Relaxed surfaces of K3Mg2F7 (I4/mmm)

Miller indices refer to the conventional cell with roughly a = 4.0 Å, c = 20.9 Å. A slab's termination, or an adsorbate's site, needn't be the most stable one. Unless it was free, the lattice is the bulk crystal's, which may come from another functional.

A (001) slab (7 F, 3 K and 2 Mg atoms), relaxed in r2SCAN+rVV10:
12
Lattice="3.9507 0 0 0 3.9507 0 0 0 23.5174" pbc="T T F"
F 0 0 7.785
K 1.975 1.975 7.863
Mg 0 0 9.759
F 1.975 0 9.782
F 0 1.975 9.782
F 0 0 11.759
K 1.975 1.975 11.759
F 1.975 0 13.736
F 0 1.975 13.736
Mg 0 0 13.759
F 0 0 15.733
K 1.975 1.975 15.654

A (001) slab (14 F, 6 K and 4 Mg atoms), relaxed in r2SCAN+rVV10 with the first 14 atoms held:
24
Lattice="3.9507 0 0 0 3.9507 0 0 0 33.9929" pbc="T T F"
F 0 0 11.759
K 1.975 1.975 11.759
F 1.975 0 13.736
F 0 1.975 13.736
Mg 0 0 13.753
F 0 0 15.737
K 1.975 1.975 15.655
K 0 0 18.338
F 1.975 1.975 18.255
Mg 1.975 1.975 20.24
F 1.975 0 20.257
F 0 1.975 20.257
K 0 0 22.234
F 1.975 1.975 22.234
F 0 0 7.785
K 1.975 1.975 7.863
Mg 0 0 9.759
F 1.975 0 9.782
F 0 1.975 9.782
F 1.975 0 24.211
F 0 1.975 24.211
Mg 1.975 1.975 24.234
K 0 0 26.129
F 1.975 1.975 26.208
